Relaxed surfaces of YMg8Cu4 (I4/mmm)

Miller indices refer to the conventional cell with roughly a = 9.5 Å, c = 5.4 Å. A slab's termination, or an adsorbate's site, needn't be the most stable one. Unless it was free, the lattice is the bulk crystal's, which may come from another functional.

A (100) slab (8 Cu, 16 Mg and 2 Y atoms), relaxed in RPBE with the first 12 atoms held:
26
Lattice="5.4549 0 0 0 9.651 0 0 0 23.4173" pbc="T T F"
Y 0 0 10.942
Mg 2.727 2.077 10.942
Mg 0 3.292 10.942
Mg 0 6.359 10.942
Mg 2.727 7.574 10.942
Mg 2.727 4.825 12.475
Mg 2.727 0 13.019
Cu 1.364 2.413 13.355
Cu 4.091 2.413 13.355
Cu 1.364 7.238 13.355
Cu 4.091 7.238 13.355
Mg 0 4.825 13.69
Mg 0 0 7.643
Mg 0 4.825 8.005
Mg 2.727 0 8.74
Cu 1.283 2.349 8.702
Cu 4.172 2.349 8.702
Cu 1.283 7.302 8.702
Cu 4.172 7.302 8.702
Mg 2.727 4.825 9.223
Mg 0 0 14.441
Y 2.727 4.825 15.608
Mg 2.727 1.561 15.683
Mg 2.727 8.09 15.683
Mg 0 2.895 15.954
Mg 0 6.756 15.954

A (100) slab (8 Cu, 16 Mg and 2 Y atoms), relaxed in RPBE with the first 13 atoms held:
26
Lattice="5.4549 0 0 0 9.651 0 0 0 23.4173" pbc="T T F"
Mg 0 0 6.393
Mg 0 4.825 6.755
Mg 2.727 0 7.49
Cu 1.283 2.349 7.452
Cu 4.172 2.349 7.452
Cu 1.283 7.302 7.452
Cu 4.172 7.302 7.452
Mg 2.727 4.825 7.973
Y 0 0 9.692
Mg 2.727 2.077 9.692
Mg 0 3.292 9.692
Mg 0 6.359 9.692
Mg 2.727 7.574 9.692
Mg 2.727 4.825 11.047
Mg 2.727 0 11.8
Cu 1.352 2.441 12.112
Cu 4.103 2.441 12.112
Cu 1.352 7.21 12.112
Cu 4.103 7.21 12.112
Mg 0 4.825 12.355
Mg 0 0 13.211
Y 2.727 4.825 14.212
Mg 2.727 1.562 14.447
Mg 2.727 8.089 14.447
Mg 0 2.944 14.683
Mg 0 6.706 14.683

A (100) slab (8 Cu, 16 Mg and 2 Y atoms), relaxed in RPBE with the first 13 atoms held:
26
Lattice="5.4549 0 0 0 9.651 0 0 0 23.4173" pbc="T T F"
Mg 0 2.895 6.213
Mg 0 6.756 6.213
Mg 2.727 1.561 6.484
Mg 2.727 8.09 6.484
Y 2.727 4.825 6.559
Mg 0 0 7.726
Mg 0 4.825 8.477
Cu 1.364 2.413 8.813
Cu 4.091 2.413 8.813
Cu 1.364 7.238 8.813
Cu 4.091 7.238 8.813
Mg 2.727 0 9.148
Mg 2.727 4.825 9.692
Mg 2.727 2.074 11.194
Mg 0 3.318 11.173
Mg 0 6.333 11.173
Mg 2.727 7.577 11.194
Y 0 0 11.321
Mg 2.727 4.825 12.924
Mg 2.727 0 13.429
Cu 1.275 2.339 13.426
Cu 4.18 2.339 13.426
Cu 1.275 7.312 13.426
Cu 4.18 7.312 13.426
Mg 0 4.825 14.125
Mg 0 0 14.554

A (100) slab with H added as an adsorbate (16 Cu, 1 H, 32 Mg and 4 Y atoms), relaxed in RPBE with the first 26 atoms held:
53
Lattice="-10.9098 0 0 -5.4549 -9.651 0 0 0 23.4173" pbc="T T F"
Mg -5.455 0 6.393
Mg 0 0 6.393
Mg -10.91 -4.825 6.755
Mg -5.455 -4.825 6.755
Cu -12.193 -7.302 7.452
Cu -9.627 -7.302 7.452
Cu -6.738 -7.302 7.452
Cu -4.172 -7.302 7.452
Cu -12.193 -2.349 7.452
Cu -9.627 -2.349 7.452
Cu -6.738 -2.349 7.452
Cu -4.172 -2.349 7.452
Mg -8.182 0 7.49
Mg -2.727 0 7.49
Mg -8.182 -4.825 7.973
Mg -2.727 -4.825 7.973
Mg -13.637 -7.574 9.692
Mg -8.182 -7.574 9.692
Mg -10.91 -6.359 9.692
Mg -5.455 -6.359 9.692
Mg -10.91 -3.292 9.692
Mg -5.455 -3.292 9.692
Mg -8.182 -2.077 9.692
Mg -2.727 -2.077 9.692
Y -5.455 0 9.692
Y 0 0 9.692
Mg -8.182 -4.828 11.04
Mg -13.635 -4.836 11.068
Mg -8.186 -0.009 11.799
Mg -2.722 -0.002 11.798
Cu -4.128 -7.254 12.082
Cu -12.255 -7.236 12.084
Cu -9.546 -7.224 12.119
Cu -6.813 -7.214 12.111
Cu -6.829 -2.45 12.114
Cu -12.248 -2.425 12.088
Cu -9.575 -2.432 12.107
Cu -4.074 -2.454 12.152
Mg -10.915 -4.835 12.35
Mg -5.443 -4.833 12.356
Mg -5.46 -0.001 13.2
Mg -0.006 -0.004 13.218
Y -8.188 -4.84 14.202
Y -2.69 -4.745 14.276
Mg -13.634 -8.059 14.413
Mg -2.74 -1.546 14.426
Mg -8.161 -8.1 14.455
Mg -8.208 -1.555 14.456
Mg -10.903 -6.721 14.668
Mg -5.438 -6.698 14.69
Mg -10.895 -2.974 14.683
Mg -5.497 -2.932 14.652
H -1.849 -3.04 15.435

A (100) slab with H added as an adsorbate (16 Cu, 1 H, 32 Mg and 4 Y atoms), relaxed in RPBE with the first 26 atoms held:
53
Lattice="-10.9098 0 0 -5.4549 -9.651 0 0 0 23.4173" pbc="T T F"
Mg -5.455 0 6.393
Mg 0 0 6.393
Mg -10.91 -4.825 6.755
Mg -5.455 -4.825 6.755
Cu -12.193 -7.302 7.452
Cu -9.627 -7.302 7.452
Cu -6.738 -7.302 7.452
Cu -4.172 -7.302 7.452
Cu -12.193 -2.349 7.452
Cu -9.627 -2.349 7.452
Cu -6.738 -2.349 7.452
Cu -4.172 -2.349 7.452
Mg -8.182 0 7.49
Mg -2.727 0 7.49
Mg -8.182 -4.825 7.973
Mg -2.727 -4.825 7.973
Mg -13.637 -7.574 9.692
Mg -8.182 -7.574 9.692
Mg -10.91 -6.359 9.692
Mg -5.455 -6.359 9.692
Mg -10.91 -3.292 9.692
Mg -5.455 -3.292 9.692
Mg -8.182 -2.077 9.692
Mg -2.727 -2.077 9.692
Y -5.455 0 9.692
Y 0 0 9.692
Mg -8.182 -4.82 11.046
Mg -2.727 -4.814 11.06
Mg -13.637 -9.647 11.792
Mg -8.182 -9.644 11.797
Cu -12.271 -7.203 12.141
Cu -9.548 -7.208 12.093
Cu -6.817 -7.208 12.093
Cu -4.094 -7.203 12.141
Cu -12.244 -2.405 12.084
Cu -9.549 -2.428 12.115
Cu -6.816 -2.428 12.115
Cu -4.121 -2.405 12.084
Mg -10.915 -4.814 12.353
Mg -5.45 -4.814 12.353
Mg -10.915 -9.641 13.215
Mg -5.45 -9.641 13.215
Y -8.182 -4.812 14.216
Y -13.637 -4.899 14.261
Mg -13.637 -8.113 14.411
Mg -8.182 -8.099 14.448
Mg -2.727 -1.588 14.412
Mg -8.182 -1.558 14.453
Mg -10.87 -6.712 14.643
Mg -5.495 -6.712 14.643
Mg -10.914 -2.938 14.679
Mg -5.451 -2.938 14.679
H -13.637 -6.605 15.588

A (100) slab with CO added as an adsorbate (1 C, 16 Cu, 32 Mg, 1 O and 4 Y atoms), relaxed in RPBE with the first 26 atoms held:
54
Lattice="-10.9098 0 0 -5.4549 -9.651 0 0 0 23.4173" pbc="T T F"
Mg -5.455 0 6.393
Mg 0 0 6.393
Mg -10.91 -4.825 6.755
Mg -5.455 -4.825 6.755
Cu -12.193 -7.302 7.452
Cu -9.627 -7.302 7.452
Cu -6.738 -7.302 7.452
Cu -4.172 -7.302 7.452
Cu -12.193 -2.349 7.452
Cu -9.627 -2.349 7.452
Cu -6.738 -2.349 7.452
Cu -4.172 -2.349 7.452
Mg -8.182 0 7.49
Mg -2.727 0 7.49
Mg -8.182 -4.825 7.973
Mg -2.727 -4.825 7.973
Mg -13.637 -7.574 9.692
Mg -8.182 -7.574 9.692
Mg -10.91 -6.359 9.692
Mg -5.455 -6.359 9.692
Mg -10.91 -3.292 9.692
Mg -5.455 -3.292 9.692
Mg -8.182 -2.077 9.692
Mg -2.727 -2.077 9.692
Y -5.455 0 9.692
Y 0 0 9.692
Mg -8.18 -4.822 11.115
Mg -2.734 -4.826 11.124
Mg -13.638 -9.648 11.765
Mg -2.741 -0.003 11.754
Cu -12.249 -7.233 12.067
Cu -9.591 -7.245 12.057
Cu -6.824 -7.241 12.068
Cu -4.119 -7.236 12.094
Cu -12.229 -2.414 12.059
Cu -9.569 -2.413 12.069
Cu -6.789 -2.396 12.069
Cu -4.097 -2.441 12.139
Mg -10.899 -4.826 12.375
Mg -5.464 -4.824 12.423
Mg -10.924 -9.571 13.176
Mg -10.911 -0.072 13.153
Mg -13.589 -8.087 14.379
Mg -8.329 -8.12 14.381
Y -7.913 -4.847 14.389
Y -2.942 -4.789 14.394
Mg -8.292 -1.533 14.381
Mg -2.611 -1.508 14.352
Mg -5.539 -7.013 14.569
Mg -5.487 -2.617 14.616
Mg -10.94 -6.604 14.736
Mg -10.907 -3.039 14.721
C -5.743 -4.785 15.055
O -4.624 -4.379 15.734

A (111) slab (32 Cu, 64 Mg and 8 Y atoms), relaxed in RPBE:
104
Lattice="11.0859 0 0 5.3683 21.5121 0 0 0 23.8219" pbc="T T F"
Y 10.79 0.059 7.928
Mg 13.743 16.866 8.097
Mg 8.165 9.443 8.304
Mg 11.055 20.132 8.295
Mg 10.837 5.448 8.384
Mg 6.854 3.462 8.495
Mg 4.888 5.88 8.505
Mg 9.691 14.109 8.502
Mg 7.663 16.517 8.467
Mg 3.191 0.503 8.669
Mg 4.013 14.009 8.726
Mg 1.337 2.864 8.777
Cu 9.659 2.966 8.809
Cu 10.503 8.158 8.8
Mg 5.797 11.348 8.776
Cu 13.835 19.551 8.771
Mg 11.028 10.962 8.932
Cu 8.355 19.183 8.87
Mg 2.397 8.008 8.961
Cu 5.683 8.458 8.98
Cu 12.352 14.678 8.995
Mg 5.363 18.541 8.973
Mg 8.07 0.725 9.205
Cu 4.019 3.148 9.257
Cu 6.72 13.897 9.273
Y 10.787 17.15 9.803
Y 8.065 6.469 9.86
Mg 2.639 5.129 10.444
Mg 8.385 12.061 10.375
Mg 5.521 1.35 10.532
Mg 13.258 12.284 10.532
Mg 5.415 15.938 10.565
Mg 6.717 20.668 10.597
Mg 3.979 9.907 10.669
Mg 10.596 1.472 10.803
Cu 8.264 15.099 10.827
Cu 9.5 20.354 10.822
Cu 11.06 4.166 10.925
Cu 5.514 4.317 10.884
Cu 6.771 9.711 10.903
Mg 14.08 17.778 10.93
Cu 15.035 20.398 10.898
Mg 11.38 6.96 10.951
Mg 9.543 9.312 11.034
Cu 12.275 9.588 11.037
Cu 13.832 15.013 10.971
Mg 12.248 20.04 11.01
Mg 8.229 3.454 11.223
Mg 5.313 7.15 11.3
Mg 10.951 14.227 11.269
Mg 8.004 17.875 11.256
Y 5.399 12.831 11.835
Y 2.653 2.118 11.986
Mg 2.74 7.799 12.522
Mg 8.187 0.722 12.553
Mg 10.909 11.496 12.599
Mg 5.417 18.586 12.566
Cu 6.863 5.361 12.784
Mg 9.596 5.637 12.788
Mg 12.258 16.421 12.812
Cu 12.367 5.238 12.919
Mg 7.758 7.99 12.871
Cu 13.624 10.632 12.937
Cu 8.078 10.784 12.897
Cu 9.472 16.064 12.923
Mg 10.427 18.683 12.891
Cu 10.674 21.448 12.851
Mg 8.542 13.478 13.018
Cu 15.006 16.107 13
Cu 16.242 21.362 12.995
Mg 4.074 5.042 13.153
Mg 6.704 15.793 13.225
Mg 5.88 2.665 13.29
Mg 13.617 13.599 13.29
Mg 8.006 20.523 13.256
Mg 10.753 2.888 13.447
Mg 5.413 9.821 13.378
Y 11.073 8.481 13.962
Y 13.72 19.311 14.019
Cu 1.332 1.052 14.549
Cu 4.033 11.802 14.565
Mg 11.068 14.224 14.617
Cu 6.786 0.272 14.827
Cu 2.369 6.491 14.842
Mg 8.057 17.92 14.849
Mg 8.111 3.987 14.89
Mg 5.656 6.941 14.86
Mg 2.255 3.601 15.046
Cu 8.636 6.791 15.022
Cu 9.479 11.984 15.012
Mg 6.715 12.085 15.045
Cu 5.065 17.279 14.952
Mg 4.039 0.94 15.096
Cu 10.671 16.911 15.051
Mg 4.861 14.446 15.153
Mg 9.447 0.84 15.32
Mg 3.164 9.07 15.317
Mg 12.284 11.488 15.327
Mg 8.301 9.502 15.438
Mg 5.758 19.944 15.355
Mg 10.973 5.507 15.518
Mg 13.452 16.33 15.527
Mg 10.763 19.595 15.725
Y 8.348 14.89 15.894

A (111) slab with H added as an adsorbate (32 Cu, 1 H, 64 Mg and 8 Y atoms), relaxed in RPBE with the first 53 atoms held:
105
Lattice="11.0859 0 0 5.3683 21.5121 0 0 0 23.8219" pbc="T T F"
Y 10.79 0.059 6.678
Mg 13.743 16.866 6.847
Mg 11.055 20.132 7.045
Mg 10.837 5.448 7.134
Mg 8.165 9.443 7.054
Mg 6.854 3.462 7.245
Mg 7.663 16.517 7.217
Mg 4.888 5.88 7.255
Mg 9.691 14.109 7.252
Mg 3.191 0.503 7.419
Mg 1.337 2.864 7.527
Cu 10.503 8.158 7.55
Mg 5.797 11.348 7.526
Mg 4.013 14.009 7.476
Cu 13.835 19.551 7.521
Cu 9.659 2.966 7.559
Cu 8.355 19.183 7.62
Mg 2.397 8.008 7.711
Cu 5.683 8.458 7.73
Mg 11.028 10.962 7.682
Cu 12.352 14.678 7.745
Mg 5.363 18.541 7.723
Mg 8.07 0.725 7.955
Cu 4.019 3.148 8.007
Cu 6.72 13.897 8.023
Y 8.065 6.469 8.61
Y 10.787 17.15 8.553
Mg 8.385 12.061 9.125
Mg 2.639 5.129 9.194
Mg 5.521 1.35 9.282
Mg 13.258 12.284 9.282
Mg 5.415 15.938 9.315
Mg 6.717 20.668 9.347
Mg 3.979 9.907 9.419
Mg 10.596 1.472 9.553
Cu 5.514 4.317 9.634
Cu 8.264 15.099 9.577
Cu 9.5 20.354 9.572
Cu 15.035 20.398 9.648
Cu 11.06 4.166 9.675
Mg 11.38 6.96 9.701
Cu 6.771 9.711 9.653
Cu 13.832 15.013 9.721
Mg 14.08 17.778 9.68
Mg 9.543 9.312 9.784
Cu 12.275 9.588 9.787
Mg 12.248 20.04 9.76
Mg 8.229 3.454 9.973
Mg 10.951 14.227 10.019
Mg 8.004 17.875 10.006
Mg 5.313 7.15 10.05
Y 5.399 12.831 10.585
Y 2.653 2.118 10.736
Mg 8.186 0.724 11.304
Mg 2.736 7.792 11.269
Mg 10.908 11.497 11.342
Mg 5.423 18.592 11.317
Cu 6.863 5.353 11.531
Mg 9.6 5.632 11.543
Mg 7.763 7.981 11.623
Mg 12.257 16.423 11.564
Mg 10.427 18.69 11.648
Cu 10.681 21.454 11.602
Cu 12.369 5.234 11.673
Cu 13.603 10.616 11.674
Cu 8.084 10.774 11.654
Cu 9.482 16.066 11.675
Mg 8.528 13.47 11.765
Cu 15.004 16.129 11.759
Cu 16.238 21.363 11.751
Mg 4.077 5.042 11.905
Mg 6.713 15.802 11.945
Mg 5.878 2.662 12.045
Mg 13.609 13.607 12.045
Mg 8.007 20.518 12.009
Mg 5.426 9.814 12.134
Mg 10.753 2.881 12.199
Y 11.074 8.476 12.711
Y 13.724 19.322 12.759
Cu 4.029 11.791 13.248
Cu 1.339 1.046 13.299
Mg 11.048 14.23 13.398
Cu 6.792 0.289 13.583
Cu 2.39 6.484 13.596
Mg 5.665 6.928 13.623
Mg 8.066 17.913 13.628
Mg 8.106 3.999 13.655
Cu 9.482 11.952 13.734
Cu 5.122 17.255 13.699
Mg 4.044 0.936 13.847
Mg 2.261 3.596 13.801
Cu 8.644 6.791 13.779
Mg 6.698 12.087 13.838
Cu 10.705 16.941 13.791
Mg 4.896 14.431 13.891
Mg 9.448 0.833 14.077
Mg 3.171 9.071 14.057
Mg 12.278 11.486 14.057
Mg 5.761 19.937 14.105
Mg 8.293 9.492 14.195
Mg 10.989 5.518 14.271
Mg 13.483 16.344 14.268
Mg 10.795 19.606 14.483
Y 8.248 14.851 14.624
H 6.44 13.723 15.082

A (111) slab with H added as an adsorbate (32 Cu, 1 H, 64 Mg and 8 Y atoms), relaxed in RPBE with the first 53 atoms held:
105
Lattice="11.0859 0 0 5.3683 21.5121 0 0 0 23.8219" pbc="T T F"
Y 10.79 0.059 6.678
Mg 13.743 16.866 6.847
Mg 11.055 20.132 7.045
Mg 10.837 5.448 7.134
Mg 8.165 9.443 7.054
Mg 6.854 3.462 7.245
Mg 7.663 16.517 7.217
Mg 4.888 5.88 7.255
Mg 9.691 14.109 7.252
Mg 3.191 0.503 7.419
Mg 1.337 2.864 7.527
Cu 10.503 8.158 7.55
Mg 5.797 11.348 7.526
Mg 4.013 14.009 7.476
Cu 13.835 19.551 7.521
Cu 9.659 2.966 7.559
Cu 8.355 19.183 7.62
Mg 2.397 8.008 7.711
Cu 5.683 8.458 7.73
Mg 11.028 10.962 7.682
Cu 12.352 14.678 7.745
Mg 5.363 18.541 7.723
Mg 8.07 0.725 7.955
Cu 4.019 3.148 8.007
Cu 6.72 13.897 8.023
Y 8.065 6.469 8.61
Y 10.787 17.15 8.553
Mg 8.385 12.061 9.125
Mg 2.639 5.129 9.194
Mg 5.521 1.35 9.282
Mg 13.258 12.284 9.282
Mg 5.415 15.938 9.315
Mg 6.717 20.668 9.347
Mg 3.979 9.907 9.419
Mg 10.596 1.472 9.553
Cu 5.514 4.317 9.634
Cu 8.264 15.099 9.577
Cu 9.5 20.354 9.572
Cu 15.035 20.398 9.648
Cu 11.06 4.166 9.675
Mg 11.38 6.96 9.701
Cu 6.771 9.711 9.653
Cu 13.832 15.013 9.721
Mg 14.08 17.778 9.68
Mg 9.543 9.312 9.784
Cu 12.275 9.588 9.787
Mg 12.248 20.04 9.76
Mg 8.229 3.454 9.973
Mg 10.951 14.227 10.019
Mg 8.004 17.875 10.006
Mg 5.313 7.15 10.05
Y 5.399 12.831 10.585
Y 2.653 2.118 10.736
Mg 8.185 0.699 11.312
Mg 2.739 7.8 11.28
Mg 5.427 18.584 11.287
Mg 10.903 11.5 11.351
Cu 6.862 5.356 11.532
Mg 9.6 5.641 11.542
Mg 7.761 7.991 11.626
Cu 8.071 10.794 11.647
Mg 12.251 16.434 11.558
Cu 10.656 21.469 11.592
Cu 12.373 5.233 11.676
Cu 13.613 10.631 11.689
Cu 9.455 16.08 11.678
Mg 10.435 18.704 11.668
Mg 8.515 13.491 11.768
Cu 14.996 16.119 11.753
Cu 16.228 21.343 11.762
Mg 4.08 5.037 11.909
Mg 13.614 13.596 12.031
Mg 6.671 15.826 12.008
Mg 7.988 20.52 12.002
Mg 5.884 2.656 12.055
Mg 5.414 9.821 12.135
Mg 10.752 2.886 12.192
Y 11.071 8.49 12.716
Y 13.786 19.278 12.845
Cu 1.323 1.042 13.304
Cu 4.023 11.801 13.316
Mg 11.049 14.208 13.336
Cu 6.777 0.228 13.574
Cu 2.394 6.486 13.599
Mg 5.663 6.936 13.62
Mg 8.074 17.938 13.616
Mg 8.108 4.024 13.658
Cu 4.955 17.309 13.74
Mg 2.26 3.583 13.798
Cu 8.657 6.809 13.78
Cu 9.47 11.98 13.752
Mg 6.703 12.094 13.803
Cu 10.658 16.89 13.812
Mg 4.037 0.904 13.858
Mg 4.844 14.454 13.909
Mg 9.431 0.876 14.076
Mg 3.168 9.074 14.072
Mg 12.271 11.491 14.081
Mg 5.781 19.979 14.098
Mg 8.298 9.511 14.192
Mg 10.993 5.518 14.266
Mg 13.381 16.243 14.274
H 15.298 18.635 14.478
Mg 10.808 19.547 14.529
Y 8.353 14.893 14.652

A (111) slab with CO added as an adsorbate (1 C, 32 Cu, 64 Mg, 1 O and 8 Y atoms), relaxed in RPBE with the first 53 atoms held:
106
Lattice="11.0859 0 0 5.3683 21.5121 0 0 0 23.8219" pbc="T T F"
Y 10.79 0.059 6.678
Mg 13.743 16.866 6.847
Mg 11.055 20.132 7.045
Mg 10.837 5.448 7.134
Mg 8.165 9.443 7.054
Mg 6.854 3.462 7.245
Mg 7.663 16.517 7.217
Mg 4.888 5.88 7.255
Mg 9.691 14.109 7.252
Mg 3.191 0.503 7.419
Mg 1.337 2.864 7.527
Cu 10.503 8.158 7.55
Mg 5.797 11.348 7.526
Mg 4.013 14.009 7.476
Cu 13.835 19.551 7.521
Cu 9.659 2.966 7.559
Cu 8.355 19.183 7.62
Mg 2.397 8.008 7.711
Cu 5.683 8.458 7.73
Mg 11.028 10.962 7.682
Cu 12.352 14.678 7.745
Mg 5.363 18.541 7.723
Mg 8.07 0.725 7.955
Cu 4.019 3.148 8.007
Cu 6.72 13.897 8.023
Y 8.065 6.469 8.61
Y 10.787 17.15 8.553
Mg 8.385 12.061 9.125
Mg 2.639 5.129 9.194
Mg 5.521 1.35 9.282
Mg 13.258 12.284 9.282
Mg 5.415 15.938 9.315
Mg 6.717 20.668 9.347
Mg 3.979 9.907 9.419
Mg 10.596 1.472 9.553
Cu 5.514 4.317 9.634
Cu 8.264 15.099 9.577
Cu 9.5 20.354 9.572
Cu 15.035 20.398 9.648
Cu 11.06 4.166 9.675
Mg 11.38 6.96 9.701
Cu 6.771 9.711 9.653
Cu 13.832 15.013 9.721
Mg 14.08 17.778 9.68
Mg 9.543 9.312 9.784
Cu 12.275 9.588 9.787
Mg 12.248 20.04 9.76
Mg 8.229 3.454 9.973
Mg 10.951 14.227 10.019
Mg 8.004 17.875 10.006
Mg 5.313 7.15 10.05
Y 5.399 12.831 10.585
Y 2.653 2.118 10.736
Mg 8.182 0.725 11.299
Mg 2.732 7.814 11.283
Mg 10.921 11.497 11.333
Mg 5.403 18.604 11.307
Cu 6.863 5.355 11.537
Mg 9.6 5.635 11.536
Mg 12.257 16.427 11.533
Mg 7.757 7.981 11.616
Cu 8.106 10.756 11.633
Cu 9.504 16.084 11.614
Cu 10.66 21.447 11.598
Cu 12.371 5.237 11.675
Cu 13.644 10.673 11.685
Mg 10.412 18.693 11.652
Cu 16.247 21.385 11.732
Mg 8.548 13.474 11.783
Cu 14.986 16.154 11.768
Mg 4.076 5.048 11.906
Mg 5.867 2.66 12.042
Mg 6.715 15.788 12.011
Mg 7.983 20.482 12.043
Mg 5.401 9.803 12.118
Mg 13.649 13.64 12.062
Mg 10.757 2.884 12.195
Y 11.046 8.5 12.718
Y 13.698 19.313 12.747
Cu 1.34 1.045 13.303
Cu 4.071 11.839 13.312
Mg 11.059 14.229 13.318
Cu 6.772 0.286 13.572
Mg 8.105 3.988 13.644
Cu 2.384 6.494 13.597
Mg 5.66 6.936 13.624
Cu 9.518 11.877 13.713
Mg 6.744 12.018 13.71
Cu 5.01 17.362 13.715
Mg 4.033 0.928 13.85
Mg 2.262 3.597 13.795
Cu 8.624 6.769 13.764
Cu 10.703 16.938 13.756
Mg 8.07 17.846 13.753
Mg 4.867 14.489 14.02
Mg 9.415 0.866 14.07
Mg 3.164 9.088 14.068
Mg 12.298 11.513 14.064
Mg 5.712 19.989 14.081
Mg 8.255 9.445 14.213
Mg 10.984 5.527 14.262
C 6.539 16.275 14.34
Mg 13.39 16.374 14.266
Mg 10.787 19.598 14.488
Y 8.37 14.869 14.782
O 6.322 15.286 15.335

A (100) slab (12 Cu, 24 Mg and 3 Y atoms), relaxed in r2SCAN with the first 13 atoms held:
39
Lattice="5.3507 0 0 0 9.46 0 0 0 27.9885" pbc="T T F"
Mg 2.675 4.73 12.38
Mg 2.675 0 12.92
Cu 1.338 2.365 13.243
Cu 4.013 2.365 13.243
Cu 1.338 7.095 13.243
Cu 4.013 7.095 13.243
Mg 0 4.73 13.567
Mg 0 0 14.107
Mg 2.675 1.502 15.608
Mg 0 2.688 15.608
Y 2.675 4.73 15.608
Mg 0 6.772 15.608
Mg 2.675 7.958 15.608
Mg 0 0 7.562
Mg 0 4.73 8.011
Mg 2.675 0 8.685
Cu 1.233 2.274 8.731
Cu 4.117 2.274 8.731
Cu 1.233 7.186 8.731
Cu 4.117 7.186 8.731
Mg 2.675 4.73 9.209
Y 0 0 10.695
Mg 2.675 2.046 10.903
Mg 0 3.258 10.935
Mg 0 6.202 10.935
Mg 2.675 7.414 10.903
Mg 0 0 17.06
Mg 0 4.73 17.644
Cu 1.371 2.355 17.966
Cu 3.979 2.355 17.966
Cu 1.371 7.105 17.966
Cu 3.979 7.105 17.966
Mg 2.675 0 18.271
Mg 2.675 4.73 19.031
Y 0 0 20.19
Mg 0 3.201 20.208
Mg 0 6.259 20.208
Mg 2.675 1.893 20.504
Mg 2.675 7.567 20.504

A (100) slab (24 Cu, 48 Mg and 6 Y atoms), relaxed in r2SCAN with the first 30 atoms held:
78
Lattice="9.46 0 0 0 10.7015 0 0 0 29.4901" pbc="T T F"
Mg 4.73 2.675 12.38
Mg 4.73 8.026 12.38
Mg 0 2.675 12.92
Mg 0 8.026 12.92
Cu 2.365 1.338 13.243
Cu 7.095 1.338 13.243
Cu 2.365 4.013 13.243
Cu 7.095 4.013 13.243
Cu 2.365 6.688 13.243
Cu 7.095 6.688 13.243
Cu 2.365 9.364 13.243
Cu 7.095 9.364 13.243
Mg 4.73 0 13.567
Mg 4.73 5.351 13.567
Mg 0 0 14.107
Mg 0 5.351 14.107
Mg 2.688 0 15.608
Mg 6.772 0 15.608
Mg 1.502 2.675 15.608
Y 4.73 2.675 15.608
Mg 7.958 2.675 15.608
Mg 2.688 5.351 15.608
Mg 6.772 5.351 15.608
Mg 1.502 8.026 15.608
Y 4.73 8.026 15.608
Mg 7.958 8.026 15.608
Mg 0 0 17.11
Mg 0 5.351 17.11
Mg 4.73 0 17.65
Mg 4.73 5.351 17.65
Mg 0 0.001 7.519
Mg 4.73 0.004 7.999
Mg 4.73 5.358 8.049
Mg 0 2.861 8.511
Mg 0 7.842 8.514
Cu 2.235 1.248 8.711
Cu 7.225 1.248 8.711
Cu 2.237 9.453 8.711
Cu 7.223 9.453 8.711
Cu 2.367 4.123 8.805
Cu 7.093 4.123 8.805
Cu 2.371 6.592 8.804
Cu 7.089 6.592 8.804
Mg 4.73 2.652 9.239
Mg 4.73 8.059 9.236
Y 0 0.001 10.607
Y 0 5.35 10.68
Mg 3.253 0.001 10.923
Mg 6.207 0.001 10.923
Mg 2.015 2.672 10.898
Mg 7.446 2.672 10.898
Mg 2.012 8.032 10.901
Mg 7.448 8.032 10.901
Mg 3.252 5.353 10.99
Mg 6.208 5.353 10.99
Cu 2.357 1.355 18.002
Cu 7.103 1.355 18.002
Cu 2.355 3.997 18.007
Cu 7.105 3.997 18.007
Cu 2.343 6.716 17.98
Cu 7.117 6.716 17.98
Cu 2.346 9.333 17.975
Cu 7.114 9.333 17.975
Mg 0 2.673 18.279
Mg 0 8.028 18.299
Mg 4.73 8.025 18.849
Mg 4.73 2.677 19.037
Y 0 0.024 20.216
Y 0 5.326 20.201
Mg 3.223 5.4 20.267
Mg 6.237 5.4 20.267
Mg 3.221 10.652 20.266
Mg 6.239 10.652 20.266
Mg 1.923 2.674 20.502
Mg 7.537 2.674 20.502
Mg 1.864 8.026 20.54
Mg 7.596 8.026 20.54
Mg 4.73 8.033 21.744

A (110) slab (16 Cu, 32 Mg and 4 Y atoms), relaxed in r2SCAN:
52
Lattice="7.2044 0 0 3.2304 9.9362 0 0 0 28.6785" pbc="T T F"
Cu 6.424 1.949 8.44
Cu 4.437 6.917 8.44
Mg 3.921 1.503 8.832
Mg 1.342 3.349 8.838
Mg 9.139 6.471 8.832
Mg 6.56 8.317 8.838
Mg 1.319 0.46 9.467
Mg 3.948 4.39 9.466
Mg 6.537 5.428 9.467
Mg 9.166 9.358 9.466
Y 6.231 2.424 11.033
Y 4.244 7.392 11.033
Cu 2.653 2.43 11.055
Cu 1.621 4.901 11.058
Cu 7.871 7.398 11.055
Cu 6.838 9.869 11.058
Mg 1.363 0.478 12.421
Mg 3.9 4.375 12.421
Mg 6.58 5.446 12.421
Mg 9.117 9.343 12.421
Mg 4.122 1.583 13.298
Mg 1.141 3.267 13.296
Mg 2.135 6.551 13.298
Mg 6.359 8.235 13.296
Cu 6.73 1.186 14.335
Cu 5.737 3.67 14.343
Cu 4.743 6.154 14.335
Cu 3.75 8.638 14.343
Mg 2.135 0.783 15.382
Mg 3.128 4.067 15.381
Mg 7.352 5.751 15.382
Mg 8.346 9.035 15.381
Mg 4.893 1.891 16.257
Mg 7.574 2.962 16.258
Mg 2.906 6.859 16.257
Mg 5.587 7.93 16.258
Cu 2.614 2.417 17.621
Cu 1.66 4.914 17.624
Y 5.238 4.908 17.646
Cu 7.832 7.385 17.621
Y 3.251 9.876 17.646
Cu 6.877 9.882 17.624
Mg 4.942 1.906 19.212
Mg 7.53 2.944 19.211
Mg 2.955 6.874 19.212
Mg 5.543 7.912 19.211
Mg 2.336 0.865 19.841
Mg 2.928 3.987 19.847
Mg 7.553 5.833 19.841
Mg 8.145 8.955 19.847
Cu 5.431 4.433 20.239
Cu 3.444 9.401 20.239
